Relaxed structures from a DFT study of the etch step *Ga + *OH + HCl(g) + H2O(g) → *Ga-Cl + H2O(g) + H2O(g) (HCl turning OH into H2O, with H2O as the proton's relay, with its Cl going to Ga) on amorphous InGaZnO4 with 6.9 OH per nm²

They can include metastable forms and reference structures, such as a clean host or a free molecule. Learned potentials proposed many of the starting structures, and made any amorphous part.

A slab (ClGa12H17In12O56Zn12), relaxed in r2SCAN+rVV10 with the first 49 atoms held:
110
Lattice="10.829 0 0 0.3179 10.7511 0 0 0 30" pbc="T T F"
H 6.159 1.301 6.038
H 9.985 6.903 6
O 6.706 1.677 6.732
H 1.831 8.44 6.737
O 10.09 6.826 6.95
O 8.868 9.608 7.05
H 6.772 5.285 7.134
O 2.513 8.651 7.381
H 3.297 10.146 7.561
Zn 3.717 7.121 7.902
Zn 6.086 3.032 8.03
O 6.423 4.947 7.963
O 2.601 5.678 8.016
In 7.698 0.346 8.124
Zn 0.766 6.134 8.088
Ga 9.493 8.29 8.071
O 3.888 10.652 8.162
O 5.386 7.717 8.442
O 4.489 2.702 9.114
O 0.259 7.92 9.051
O 1.716 3.176 9.243
Zn 1.709 9.127 9.236
Ga 4.83 9.322 9.173
O 7.258 2.042 9.269
In 2.622 1.39 9.402
H 9.552 5.044 9.396
O 10.501 5.272 9.447
O 6.345 10.305 9.376
O 8.415 7.617 9.45
In 3.377 4.463 9.578
In 6.727 6.307 9.645
O 9.246 10.389 9.787
O 0.994 0.127 9.881
O 3.435 8.629 10.243
In 5.629 1.426 10.6
O 8.09 4.944 10.619
O 4.987 5.459 10.582
Ga 10.218 0.599 10.681
O 9.913 2.411 10.734
Zn 8.079 2.971 10.749
In 10.23 7.105 10.838
In 7.68 9.351 10.783
In 0.573 3.853 10.89
O 3.678 0.929 11.12
O 2.184 5.177 11.183
Zn 4.381 7.154 11.381
O 6.287 7.765 11.385
O 6.467 2.804 11.964
Zn 2.419 8.977 11.968
O 0.57 8.497 11.892
O 6.571 0.072 11.963
O 1.545 2.355 12.111
O 10.395 5.533 12.212
Zn 5.677 4.583 12.286
Ga 8.676 4.965 12.444
O 8.773 8.328 12.417
O 9.974 0.345 12.52
Ga 2.9 1.197 12.863
O 3.293 7.315 12.904
Ga 7.14 7.542 13.107
Ga 10.273 9.343 13.072
O 8.9 3.277 13.193
O 7.176 5.71 13.206
In 2.301 5.426 13.279
O 3.045 10.108 13.331
In 10.762 2.182 13.438
In 6.541 1.276 13.573
O 4.263 4.609 13.654
O 4.449 1.656 13.886
Zn 4.09 8.61 14.139
O 5.986 8.493 14.205
O 1.639 1.344 14.456
O 0.975 4.068 14.504
Ga 4.748 3.252 14.761
O 10.817 9.63 14.826
O 1.323 6.579 14.851
O 7.49 0.024 14.952
O 6.605 2.922 15.021
Ga 8.408 3.312 15.012
O 8.373 7.829 15.24
Zn 1.901 10.302 15.169
H 1.858 7.272 15.295
O 9.765 2.088 15.425
O 9.122 4.904 15.497
Ga 7.118 9.173 15.488
Zn 9.25 0.311 15.733
O 2.898 8.682 15.732
Ga 0.196 5.329 15.753
In 1.537 2.59 16.082
Zn 10.251 8.355 16.113
O 3.647 3.209 16.277
Ga 8.434 6.352 16.403
H 3.286 8.718 16.611
H 3.772 3.939 16.893
O 10.239 6.671 16.908
O 1.472 0.694 16.97
O 0.905 4.249 17.202
O 6.668 9.154 17.259
O 9.554 9.877 17.322
O 6.984 6.11 17.408
H 6.19 9.94 17.541
H 6.625 6.975 17.646
H 8.64 9.673 17.594
H 1.097 0.552 17.849
H 0.224 4.084 17.876
H 10.232 10.622 18.471
Cl 9.147 3.043 18.743
H 9.755 1.818 18.954
O 10.403 0.492 19.121
H 10.272 0.148 20.009

A slab (ClGa12H17In12O56Zn12), relaxed in r2SCAN+rVV10 with the first 49 atoms held:
110
Lattice="10.829 0 0 0.3179 10.7511 0 0 0 30" pbc="T T F"
H 6.159 1.301 6.038
H 9.985 6.903 6
O 6.706 1.677 6.732
H 1.831 8.44 6.737
O 10.09 6.826 6.95
O 8.868 9.608 7.05
H 6.772 5.285 7.134
O 2.513 8.651 7.381
H 3.297 10.146 7.561
Zn 3.717 7.121 7.902
Zn 6.086 3.032 8.03
O 6.423 4.947 7.963
O 2.601 5.678 8.016
In 7.698 0.346 8.124
Zn 0.766 6.134 8.088
Ga 9.493 8.29 8.071
O 3.888 10.652 8.162
O 5.386 7.717 8.442
O 4.489 2.702 9.114
O 0.259 7.92 9.051
O 1.716 3.176 9.243
Zn 1.709 9.127 9.236
Ga 4.83 9.322 9.173
O 7.258 2.042 9.269
In 2.622 1.39 9.402
H 9.552 5.044 9.396
O 10.501 5.272 9.447
O 6.345 10.305 9.376
O 8.415 7.617 9.45
In 3.377 4.463 9.578
In 6.727 6.307 9.645
O 9.246 10.389 9.787
O 0.994 0.127 9.881
O 3.435 8.629 10.243
In 5.629 1.426 10.6
O 8.09 4.944 10.619
O 4.987 5.459 10.582
Ga 10.218 0.599 10.681
O 9.913 2.411 10.734
Zn 8.079 2.971 10.749
In 10.23 7.105 10.838
In 7.68 9.351 10.783
In 0.573 3.853 10.89
O 3.678 0.929 11.12
O 2.184 5.177 11.183
Zn 4.381 7.154 11.381
O 6.287 7.765 11.385
O 6.467 2.804 11.964
Zn 2.419 8.977 11.968
O 0.559 8.51 11.878
O 6.587 0.077 11.971
O 1.538 2.358 12.122
O 10.402 5.54 12.211
Zn 5.675 4.573 12.288
Ga 8.681 4.98 12.438
O 9.963 0.346 12.525
O 8.759 8.317 12.471
Ga 2.895 1.193 12.865
O 3.298 7.322 12.901
Ga 7.097 7.538 13.074
Ga 10.277 9.341 13.082
O 8.91 3.299 13.191
O 7.182 5.714 13.21
In 2.308 5.436 13.278
O 3.04 10.113 13.32
In 10.753 2.184 13.45
In 6.541 1.253 13.604
O 4.265 4.614 13.657
O 4.449 1.655 13.881
O 5.995 8.458 14.188
Zn 4.086 8.619 14.16
O 1.628 1.334 14.465
O 0.976 4.075 14.52
Ga 4.748 3.249 14.757
O 1.317 6.613 14.818
O 10.789 9.611 14.837
O 6.609 2.937 15.007
Ga 8.405 3.38 15.001
O 7.428 0.007 15.056
Zn 1.891 10.298 15.198
H 1.851 7.283 15.293
O 9.727 2.118 15.44
O 9.125 4.98 15.488
Ga 6.915 9.206 15.611
Zn 9.222 0.309 15.706
Ga 0.201 5.375 15.732
O 8.26 7.958 15.742
O 2.916 8.716 15.752
In 1.527 2.59 16.084
Zn 10.202 8.421 16.237
O 3.643 3.185 16.275
H 3.494 8.866 16.514
Ga 8.474 6.333 16.609
H 3.737 3.938 16.868
O 5.629 9.373 16.881
O 1.388 0.728 17.05
O 10.305 6.68 16.958
O 0.97 4.308 17.167
O 9.956 10.084 17.394
H 5.702 10.188 17.384
H 0.55 0.556 17.499
O 7.163 5.617 17.585
H 9.168 9.958 17.942
H 0.518 4.378 18.013
H 6.811 6.258 18.209
H 10.952 9.38 18.756
Cl 8.194 8.372 19.51
O 11.047 8.794 19.539
H 9.556 8.461 19.644
H 0.517 9.358 20.259

A slab (ClGa12H13In12O54Zn12), relaxed in r2SCAN+rVV10 with the first 49 atoms held:
104
Lattice="10.829 0 0 0.3179 10.7511 0 0 0 30" pbc="T T F"
H 6.159 1.301 6.038
H 9.985 6.903 6
O 6.706 1.677 6.732
H 1.831 8.44 6.737
O 10.09 6.826 6.95
O 8.868 9.608 7.05
H 6.772 5.285 7.134
O 2.513 8.651 7.381
H 3.297 10.146 7.561
Zn 3.717 7.121 7.902
Zn 6.086 3.032 8.03
O 6.423 4.947 7.963
O 2.601 5.678 8.016
In 7.698 0.346 8.124
Zn 0.766 6.134 8.088
Ga 9.493 8.29 8.071
O 3.888 10.652 8.162
O 5.386 7.717 8.442
O 4.489 2.702 9.114
O 0.259 7.92 9.051
O 1.716 3.176 9.243
Zn 1.709 9.127 9.236
Ga 4.83 9.322 9.173
O 7.258 2.042 9.269
In 2.622 1.39 9.402
H 9.552 5.044 9.396
O 10.501 5.272 9.447
O 6.345 10.305 9.376
O 8.415 7.617 9.45
In 3.377 4.463 9.578
In 6.727 6.307 9.645
O 9.246 10.389 9.787
O 0.994 0.127 9.881
O 3.435 8.629 10.243
In 5.629 1.426 10.6
O 8.09 4.944 10.619
O 4.987 5.459 10.582
Ga 10.218 0.599 10.681
O 9.913 2.411 10.734
Zn 8.079 2.971 10.749
In 10.23 7.105 10.838
In 7.68 9.351 10.783
In 0.573 3.853 10.89
O 3.678 0.929 11.12
O 2.184 5.177 11.183
Zn 4.381 7.154 11.381
O 6.287 7.765 11.385
O 6.467 2.804 11.964
Zn 2.419 8.977 11.968
O 0.558 8.509 11.884
O 6.575 0.072 11.965
O 1.545 2.36 12.114
O 10.401 5.539 12.21
Zn 5.675 4.575 12.289
Ga 8.68 4.982 12.436
O 9.971 0.342 12.524
O 8.756 8.318 12.469
Ga 2.901 1.189 12.865
O 3.306 7.318 12.905
Ga 7.097 7.542 13.076
Ga 10.273 9.338 13.095
O 8.911 3.297 13.183
O 7.184 5.718 13.215
In 2.314 5.426 13.277
O 3.058 10.104 13.322
In 10.762 2.178 13.441
In 6.55 1.261 13.591
O 4.271 4.607 13.66
O 4.46 1.653 13.876
O 6.006 8.465 14.22
Zn 4.094 8.613 14.162
O 1.638 1.328 14.448
O 0.979 4.059 14.521
Ga 4.746 3.239 14.762
O 1.325 6.59 14.814
O 10.801 9.593 14.844
O 6.616 2.936 15.017
Ga 8.415 3.363 14.988
O 7.825 10.738 14.955
Zn 1.881 10.29 15.187
H 1.848 7.288 15.267
O 9.747 2.118 15.436
O 9.138 4.952 15.51
Ga 7.013 9.217 15.577
Zn 9.25 0.313 15.731
Ga 0.22 5.358 15.736
O 8.314 7.935 15.686
O 2.884 8.676 15.727
In 1.522 2.559 16.086
O 3.631 3.199 16.269
Zn 10.254 8.429 16.301
Ga 8.499 6.339 16.584
H 3.35 8.779 16.566
H 3.673 3.993 16.815
O 1.398 0.678 16.999
O 10.326 6.661 16.967
O 0.993 4.288 17.167
Cl 5.773 9.599 17.315
O 9.961 10.077 17.375
H 0.636 0.441 17.544
O 7.142 5.902 17.659
H 0.576 4.373 18.029
H 9.274 10.021 18.045
H 7.264 5.054 18.092

A slab (ClGa12H13In12O54Zn12), relaxed in r2SCAN+rVV10 with the first 49 atoms held:
104
Lattice="10.829 0 0 0.3179 10.7511 0 0 0 30" pbc="T T F"
H 6.16 1.3 6.04
H 9.98 6.9 6
O 6.71 1.68 6.73
H 1.83 8.44 6.74
O 10.09 6.83 6.95
O 8.87 9.61 7.05
H 6.77 5.29 7.13
O 2.51 8.65 7.38
H 3.3 10.15 7.56
Zn 3.72 7.12 7.9
Zn 6.09 3.03 8.03
O 6.42 4.95 7.96
O 2.6 5.68 8.02
In 7.7 0.35 8.12
Zn 0.77 6.13 8.09
Ga 9.49 8.29 8.07
O 3.89 10.65 8.16
O 5.39 7.72 8.44
O 0.26 7.92 9.05
O 4.49 2.7 9.11
O 1.72 3.18 9.24
Zn 1.71 9.13 9.24
Ga 4.83 9.32 9.17
O 7.26 2.04 9.27
In 2.62 1.39 9.4
H 9.55 5.04 9.4
O 10.5 5.27 9.45
O 8.42 7.62 9.45
O 6.35 10.31 9.38
In 3.38 4.46 9.58
In 6.73 6.31 9.65
O 9.25 10.39 9.79
O 0.99 0.13 9.88
O 3.44 8.63 10.24
In 5.63 1.43 10.6
O 8.09 4.94 10.62
O 4.99 5.46 10.58
Ga 10.22 0.6 10.68
O 9.91 2.41 10.73
Zn 8.08 2.97 10.75
In 10.23 7.1 10.84
In 7.68 9.35 10.78
In 0.57 3.85 10.89
O 3.68 0.93 11.12
O 2.18 5.18 11.18
Zn 4.38 7.15 11.38
O 6.29 7.77 11.38
O 6.47 2.8 11.96
Zn 2.42 8.98 11.97
O 0.566 8.501 11.885
O 6.58 0.072 11.97
O 1.541 2.358 12.111
O 10.399 5.534 12.214
Zn 5.677 4.572 12.289
Ga 8.679 4.974 12.44
O 9.974 0.342 12.523
O 8.765 8.32 12.45
Ga 2.9 1.194 12.863
O 3.306 7.318 12.905
Ga 7.114 7.543 13.077
Ga 10.279 9.337 13.087
O 8.908 3.288 13.188
O 7.181 5.717 13.21
In 2.311 5.425 13.276
O 3.054 10.108 13.324
In 10.76 2.176 13.443
In 6.544 1.262 13.59
O 4.267 4.604 13.656
O 4.456 1.654 13.875
O 6.004 8.482 14.201
Zn 4.095 8.617 14.153
O 1.642 1.338 14.45
O 0.979 4.062 14.521
Ga 4.743 3.24 14.764
O 1.328 6.59 14.822
O 10.81 9.609 14.833
O 7.475 0.017 15.007
O 6.61 2.933 15.006
Ga 8.409 3.349 14.997
Zn 1.885 10.296 15.182
H 1.857 7.282 15.275
O 9.749 2.112 15.439
O 9.136 4.936 15.504
O 8.366 7.91 15.501
Ga 7.056 9.191 15.541
Zn 9.249 0.313 15.743
Ga 0.215 5.352 15.738
O 2.899 8.687 15.73
In 1.516 2.564 16.091
O 3.629 3.178 16.269
Zn 10.275 8.414 16.255
Ga 8.483 6.351 16.506
H 3.351 8.78 16.577
H 3.738 3.906 16.89
O 10.301 6.663 16.948
O 1.398 0.676 16.996
O 0.972 4.283 17.178
Cl 5.945 9.273 17.421
O 9.937 10.035 17.358
O 7.108 5.893 17.544
H 0.649 0.438 17.558
H 6.597 6.671 17.794
H 0.502 4.336 18.015
H 9.255 9.975 18.033

A slab (ClGa12H13In12O54Zn12), relaxed in r2SCAN+rVV10 with the first 49 atoms held:
104
Lattice="10.829 0 0 0.3179 10.7511 0 0 0 30" pbc="T T F"
H 6.159 1.301 6.038
H 9.985 6.903 6
O 6.706 1.677 6.732
H 1.831 8.44 6.737
O 10.09 6.826 6.95
O 8.868 9.608 7.05
H 6.772 5.285 7.134
O 2.513 8.651 7.381
H 3.297 10.146 7.561
Zn 3.717 7.121 7.902
Zn 6.086 3.032 8.03
O 6.423 4.947 7.963
O 2.601 5.678 8.016
In 7.698 0.346 8.124
Zn 0.766 6.134 8.088
Ga 9.493 8.29 8.071
O 3.888 10.652 8.162
O 5.386 7.717 8.442
O 4.489 2.702 9.114
O 0.259 7.92 9.051
O 1.716 3.176 9.243
Zn 1.709 9.127 9.236
Ga 4.83 9.322 9.173
O 7.258 2.042 9.269
In 2.622 1.39 9.402
H 9.552 5.044 9.396
O 10.501 5.272 9.447
O 6.345 10.305 9.376
O 8.415 7.617 9.45
In 3.377 4.463 9.578
In 6.727 6.307 9.645
O 9.246 10.389 9.787
O 0.994 0.127 9.881
O 3.435 8.629 10.243
In 5.629 1.426 10.6
O 8.09 4.944 10.619
O 4.987 5.459 10.582
Ga 10.218 0.599 10.681
O 9.913 2.411 10.734
Zn 8.079 2.971 10.749
In 10.23 7.105 10.838
In 7.68 9.351 10.783
In 0.573 3.853 10.89
O 3.678 0.929 11.12
O 2.184 5.177 11.183
Zn 4.381 7.154 11.381
O 6.287 7.765 11.385
O 6.467 2.804 11.964
Zn 2.419 8.977 11.968
O 0.557 8.507 11.888
O 6.583 0.075 11.969
O 1.54 2.357 12.115
O 10.401 5.538 12.21
Zn 5.675 4.574 12.289
Ga 8.682 4.978 12.438
O 9.966 0.34 12.525
O 8.758 8.315 12.477
Ga 2.895 1.189 12.866
O 3.303 7.322 12.902
Ga 7.095 7.537 13.066
Ga 10.277 9.337 13.101
O 8.907 3.293 13.186
O 7.184 5.714 13.212
In 2.315 5.434 13.277
O 3.051 10.108 13.321
In 10.754 2.178 13.441
In 6.547 1.264 13.595
O 4.269 4.612 13.659
O 4.453 1.656 13.88
O 6.007 8.439 14.206
Zn 4.096 8.616 14.164
O 1.622 1.327 14.452
O 0.98 4.07 14.515
Ga 4.741 3.246 14.762
O 1.337 6.604 14.826
O 10.781 9.599 14.857
O 7.448 0.015 15.026
O 6.61 2.945 15.011
Ga 8.408 3.38 14.995
Zn 1.886 10.288 15.201
H 1.864 7.288 15.292
O 9.737 2.133 15.445
O 9.131 4.998 15.448
Ga 6.91 9.24 15.613
Zn 9.222 0.323 15.729
Ga 0.22 5.372 15.725
O 2.909 8.691 15.743
O 8.252 8 15.831
In 1.506 2.567 16.085
O 3.629 3.179 16.272
Zn 10.226 8.462 16.34
H 3.467 8.84 16.52
Ga 8.5 6.344 16.567
H 3.719 3.931 16.869
O 5.618 9.499 16.856
O 1.427 0.691 17.014
O 10.309 6.671 16.961
O 0.955 4.289 17.164
H 5.579 10.41 17.159
O 10.003 10.128 17.39
H 0.65 0.447 17.537
Cl 6.965 5.561 17.849
H 0.502 4.355 18.009
H 9.356 10.088 18.099
